Relaxed structures: P42/mnm FeGa3(001) on F-43m CdS(100)

1 cell of FeGa3(001) on 2 of CdS(100), with [010] along [001]; the film is strained by −5.0% and −5.0% in the plane and +5.6% along its normal. The learned potential PET-MAD placed the film on the substrate, for up to three pairs of terminations. DFT then relaxed up to 6 Å on each side of the interface, with the rest of the substrate held and the rest of the film rigid, and the same atoms of each slab alone.

The interface (16 Cd, 14 Fe, 42 Ga and 16 S atoms), relaxed in r2SCAN+rVV10:
88
Lattice="4.1451 4.1451 0 -4.1451 4.1451 0 0 0 60.48" pbc="T T F"
S 1.972 4.136 6.529
Cd 2.097 2.537 8.288
Cd 2.101 5.748 8.276
S 0.008 2.068 9.691
S 0.016 6.221 9.688
Cd -4.126 4.144 11.165
Cd -0.021 4.146 11.159
S -2.072 4.145 12.617
S 2.072 4.145 12.617
Cd -2.072 2.072 14.083
Cd 2.073 2.073 14.083
S 0 2.072 15.549
S 0 6.218 15.549
Cd 0 0 17.014
Cd 0 4.145 17.014
S -2.072 4.145 18.48
S 2.072 4.145 18.48
Cd -2.072 2.072 19.945
Cd 2.072 2.072 19.945
S 0 2.072 21.41
S 0 6.218 21.41
Cd 0 0 22.876
Cd 0 4.145 22.876
S -2.072 4.145 24.342
S 2.072 4.145 24.342
Cd -2.072 2.073 25.772
Cd -2.072 6.213 25.828
S -0.036 2.065 27.261
S 0.037 6.21 27.261
Cd 0.092 4.172 28.762
Cd 4.058 4.173 28.762
Ga 2.075 3.165 30.212
S -2.07 4.357 30.23
Ga 2.076 5.309 31.303
Ga 0.167 2.748 31.822
Ga -0.162 6.893 31.82
Fe -2.07 5.595 32.097
Fe -2.07 3.266 32.181
Ga -3.443 4.498 33.745
Ga -0.696 4.501 33.744
Ga 2.076 3.105 33.888
Ga 2.075 5.854 33.99
Ga 0.019 2.387 35.522
Fe 0.792 4.465 35.537
Fe 3.358 4.465 35.537
Ga -0.011 6.533 35.528
Ga 2.075 3.128 37.154
Ga 2.078 5.776 37.163
Ga -3.396 4.462 37.307
Ga -0.752 4.454 37.301
Ga 0.003 2.389 38.935
Fe -2.069 3.194 38.938
Fe -2.072 5.722 38.942
Ga 0.003 6.529 38.932
Ga -3.394 4.46 40.57
Ga -0.746 4.458 40.571
Ga 2.075 3.133 40.721
Ga 2.079 5.778 40.714
Ga 0.002 2.384 42.346
Fe 3.34 4.459 42.349
Ga 0.01 6.535 42.346
Fe 0.809 4.457 42.35
Ga 2.075 3.128 43.977
Ga 2.078 5.776 43.986
Ga -3.396 4.462 44.129
Ga -0.752 4.454 44.123
Ga 0.003 2.389 45.758
Fe -2.069 3.194 45.76
Fe -2.072 5.722 45.764
Ga 0.003 6.529 45.755
Ga -3.394 4.46 47.393
Ga -0.746 4.458 47.393
Ga 2.075 3.133 47.544
Ga 2.079 5.778 47.536
Ga 0.001 2.387 49.177
Fe 0.826 4.46 49.177
Fe 3.325 4.46 49.174
Ga 0.002 6.532 49.171
Ga 2.076 3.115 50.848
Ga 2.069 5.807 50.846
Ga -3.477 4.456 50.967
Ga -0.658 4.46 50.976
Fe -2.071 3.316 52.555
Fe -2.072 5.604 52.554
Ga -0.005 2.37 52.814
Ga -0.004 6.541 52.824
Ga 2.058 3.223 54.103
Ga 2.063 5.69 54.103

The strained slab of P42/mnm FeGa3(001) alone (14 Fe and 42 Ga atoms), relaxed in r2SCAN+rVV10:
56
Lattice="4.1451 4.1451 0 -4.1451 4.1451 0 0 0 38.4" pbc="T T F"
Ga 2.09 3.066 7.506
Ga 2.091 5.505 7.5
Ga 0.015 2.213 8.707
Ga 0.017 6.35 8.705
Fe -2.059 3.155 9.022
Fe -2.059 5.412 9.023
Ga -3.492 4.282 10.571
Ga -0.628 4.284 10.574
Ga 2.087 2.931 10.746
Ga 2.085 5.636 10.746
Ga 0.012 2.211 12.396
Fe 0.807 4.283 12.381
Fe 3.364 4.283 12.381
Ga 0.017 6.357 12.401
Ga 2.086 2.954 14.007
Ga 2.088 5.603 14.016
Ga -3.385 4.289 14.16
Ga -0.741 4.281 14.154
Ga 0.014 2.216 15.788
Fe -2.059 3.021 15.79
Fe -2.061 5.549 15.795
Ga 0.014 6.355 15.785
Ga -3.384 4.287 17.423
Ga -0.736 4.285 17.424
Ga 2.085 2.96 17.574
Ga 2.09 5.605 17.567
Ga 0.013 2.211 19.199
Fe 0.82 4.284 19.203
Fe 3.351 4.286 19.202
Ga 0.021 6.361 19.199
Ga 2.086 2.954 20.829
Ga 2.088 5.603 20.838
Ga -3.385 4.289 20.982
Ga -0.741 4.281 20.976
Ga 0.014 2.216 22.61
Fe -2.059 3.021 22.613
Fe -2.061 5.549 22.617
Ga 0.014 6.355 22.608
Ga -3.384 4.287 24.246
Ga -0.736 4.285 24.246
Ga 2.085 2.96 24.397
Ga 2.09 5.605 24.389
Ga 0.012 2.213 26.03
Fe 0.837 4.287 26.03
Fe 3.336 4.286 26.026
Ga 0.013 6.358 26.024
Ga 2.086 2.942 27.701
Ga 2.08 5.634 27.698
Ga -3.467 4.282 27.82
Ga -0.647 4.286 27.829
Fe -2.06 3.142 29.408
Fe -2.061 5.43 29.407
Ga 0.005 2.196 29.667
Ga 0.007 6.368 29.677
Ga 2.068 3.05 30.955
Ga 2.074 5.517 30.956

The interface (16 Cd, 14 Fe, 42 Ga and 16 S atoms), relaxed in r2SCAN+rVV10:
88
Lattice="4.1451 4.1451 0 -4.1451 4.1451 0 0 0 60.48" pbc="T T F"
Cd 0.002 8.282 6.958
S -1.817 4.143 7.159
S 1.823 4.144 7.162
Cd -2.072 6.214 8.649
Cd -2.072 2.071 8.652
S 0.001 2.061 10.135
S 0 6.23 10.134
Cd 0 0 11.584
Cd 0 4.145 11.584
S -2.072 4.145 13.05
S 2.072 4.145 13.05
Cd -2.072 2.072 14.515
Cd 2.073 2.073 14.515
S 0 2.072 15.981
S 0 6.218 15.981
Cd 0 0 17.446
Cd 0 4.145 17.446
S -2.072 4.145 18.912
S 2.072 4.145 18.912
Cd -2.072 2.072 20.377
Cd 2.072 2.072 20.377
S 0 2.072 21.843
S 0 6.218 21.843
Cd 0 0 23.308
Cd 0 4.145 23.308
S -2.071 4.145 24.767
S 2.07 4.145 24.767
Cd 2.068 2.072 26.226
Cd 2.068 6.217 26.226
S -0.005 2.093 27.671
S -0.005 6.197 27.672
Cd -0.016 4.145 29.202
Ga -0.026 1.194 29.901
Ga -0.027 7.095 29.902
Ga 2.044 2.074 31.274
Ga 2.045 6.214 31.273
Fe -0.029 2.989 31.561
Fe -0.029 5.3 31.561
Ga -1.452 4.144 33.121
Ga 1.391 4.145 33.122
Ga -0.032 1.354 33.309
Ga -0.029 6.935 33.309
Ga 2.041 2.072 34.944
Fe -2.895 4.144 34.93
Fe 2.834 4.144 34.931
Ga 2.046 6.218 34.95
Ga -0.028 1.319 36.565
Ga -0.031 6.961 36.556
Ga -1.357 4.15 36.709
Ga 1.287 4.142 36.703
Ga 2.042 2.077 38.337
Fe -0.03 2.882 38.34
Fe -0.033 5.41 38.344
Ga 2.042 6.216 38.334
Ga -1.355 4.148 39.972
Ga 1.293 4.146 39.973
Ga -0.027 1.321 40.116
Ga -0.031 6.966 40.123
Ga 2.041 2.072 41.748
Ga 2.05 6.222 41.748
Fe -2.911 4.147 41.751
Fe 2.848 4.145 41.752
Ga -0.028 1.319 43.387
Ga -0.031 6.961 43.378
Ga -1.357 4.15 43.531
Ga 1.287 4.142 43.525
Ga 2.042 2.077 45.159
Fe -0.03 2.882 45.162
Fe -0.033 5.41 45.166
Ga 2.042 6.216 45.157
Ga -1.355 4.148 46.795
Ga 1.293 4.146 46.795
Ga -0.027 1.321 46.938
Ga -0.031 6.966 46.946
Ga 2.04 2.075 48.579
Fe -2.926 4.147 48.575
Fe 2.865 4.148 48.579
Ga 2.041 6.22 48.573
Ga -0.037 1.35 50.247
Ga -0.03 6.949 50.249
Ga -1.438 4.144 50.369
Ga 1.381 4.148 50.378
Fe -0.031 3.003 51.957
Fe -0.033 5.291 51.956
Ga 2.034 2.058 52.216
Ga 2.035 6.229 52.226
Ga -0.043 1.233 53.505
Ga -0.048 7.056 53.504

The interface (16 Cd, 14 Fe, 42 Ga and 16 S atoms), relaxed in r2SCAN+rVV10:
88
Lattice="4.1451 4.1451 0 -4.1451 4.1451 0 0 0 60.48" pbc="T T F"
Cd 0.002 8.282 7.088
S -1.817 4.143 7.289
S 1.823 4.144 7.292
Cd -2.072 2.071 8.782
Cd -2.072 6.214 8.779
S 0.001 2.061 10.265
S 0 6.23 10.264
Cd 0 0 11.714
Cd 0 4.145 11.714
S -2.072 4.145 13.18
S 2.072 4.145 13.18
Cd -2.072 2.072 14.645
Cd 2.073 2.073 14.645
S 0 2.072 16.111
S 0 6.218 16.111
Cd 0 0 17.576
Cd 0 4.145 17.576
S -2.072 4.145 19.042
S 2.072 4.145 19.042
Cd -2.072 2.072 20.507
Cd 2.072 2.072 20.507
S 0 2.072 21.973
S 0 6.218 21.973
Cd 0 0 23.438
Cd 0 4.145 23.438
S -2.058 4.147 24.858
S 2.054 4.147 24.93
Cd -2.029 2.127 26.351
Cd -2.029 6.167 26.351
S 0.023 1.853 27.81
S 0.023 6.444 27.81
Cd 0.545 4.149 29.192
Ga 3.607 4.149 29.303
Ga -1.962 4.148 29.909
Ga 1.218 2.159 31.232
Ga 1.217 6.139 31.234
Fe 2.257 4.149 31.336
Fe -3.649 4.149 31.464
Ga -0.74 1.359 33.041
Ga -0.742 6.94 33.042
Ga 0.64 4.148 33.168
Ga -2.059 4.15 33.204
Ga 1.361 2.082 34.803
Fe -0.713 2.87 34.814
Fe -0.713 5.428 34.814
Ga 1.36 6.219 34.798
Ga -2.04 4.149 36.43
Ga 0.608 4.152 36.439
Ga -0.714 1.322 36.577
Ga -0.706 6.968 36.583
Ga 1.36 2.077 38.208
Fe -3.591 4.147 38.218
Fe 2.171 4.15 38.214
Ga 1.366 6.222 38.211
Ga -0.71 1.328 39.847
Ga -0.708 6.97 39.846
Ga -2.035 4.149 39.997
Ga 0.61 4.153 39.99
Ga 1.366 2.084 41.622
Fe -0.711 2.883 41.626
Fe -0.709 5.414 41.625
Ga 1.361 6.221 41.622
Ga -2.04 4.149 43.252
Ga 0.608 4.152 43.261
Ga -0.714 1.322 43.399
Ga -0.706 6.968 43.405
Ga 1.36 2.077 45.031
Fe -3.591 4.147 45.04
Fe 2.171 4.15 45.036
Ga 1.366 6.222 45.033
Ga -0.71 1.328 46.669
Ga -0.708 6.97 46.669
Ga -2.035 4.149 46.82
Ga 0.61 4.153 46.812
Fe -0.708 5.399 48.441
Ga 1.367 2.083 48.451
Fe -0.709 2.903 48.455
Ga 1.375 6.191 48.464
Ga -2.069 4.132 50.108
Ga 0.632 4.131 50.141
Ga -0.711 6.961 50.18
Ga -0.704 1.446 50.273
Fe -3.732 4.162 51.77
Fe 2.212 4.161 51.896
Ga -2.284 5.94 52.169
Ga 1.242 6.255 52.214
Ga 0.295 3.706 53.157
Ga -0.623 1.355 53.409

The strained slab of P42/mnm FeGa3(001) alone (14 Fe and 42 Ga atoms), relaxed in r2SCAN+rVV10:
56
Lattice="4.1451 4.1451 0 -4.1451 4.1451 0 0 0 38.4" pbc="T T F"
Ga -0.794 1.337 7.462
Ga -1.715 3.662 7.644
Ga 1.443 2.13 8.678
Ga 0.935 5.975 8.754
Fe -3.589 4.172 8.93
Fe 2.281 4.18 9.086
Ga -0.718 1.403 10.609
Ga -0.715 6.943 10.593
Ga -2.041 4.146 10.739
Ga 0.644 4.129 10.77
Ga 1.371 2.076 12.38
Fe -0.705 2.866 12.382
Fe -0.707 5.426 12.388
Ga 1.354 6.238 12.371
Ga -2.034 4.152 14.003
Ga 0.614 4.155 14.012
Ga -0.707 1.325 14.15
Ga -0.7 6.972 14.156
Ga 1.367 2.08 15.781
Fe -3.585 4.151 15.791
Fe 2.178 4.153 15.787
Ga 1.373 6.226 15.784
Ga -0.704 1.331 17.42
Ga -0.702 6.973 17.42
Ga -2.029 4.152 17.571
Ga 0.616 4.156 17.563
Ga 1.373 2.088 19.195
Fe -0.705 2.886 19.199
Fe -0.703 5.417 19.199
Ga 1.368 6.225 19.196
Ga -2.034 4.152 20.826
Ga 0.614 4.155 20.835
Ga -0.707 1.325 20.973
Ga -0.7 6.972 20.979
Ga 1.367 2.08 22.604
Fe -3.585 4.151 22.614
Fe 2.178 4.153 22.61
Ga 1.373 6.226 22.607
Ga -0.704 1.331 24.243
Ga -0.702 6.973 24.242
Ga -2.029 4.152 24.393
Ga 0.616 4.156 24.386
Ga 1.374 2.086 26.025
Fe -0.703 2.906 26.029
Fe -0.701 5.403 26.014
Ga 1.381 6.195 26.037
Ga -2.063 4.135 27.681
Ga 0.638 4.134 27.714
Ga -0.698 1.449 27.846
Ga -0.704 6.964 27.754
Fe -3.725 4.165 29.344
Fe 2.219 4.164 29.469
Ga -2.278 5.944 29.742
Ga 1.248 6.258 29.787
Ga 0.301 3.71 30.731
Ga -0.616 1.358 30.983
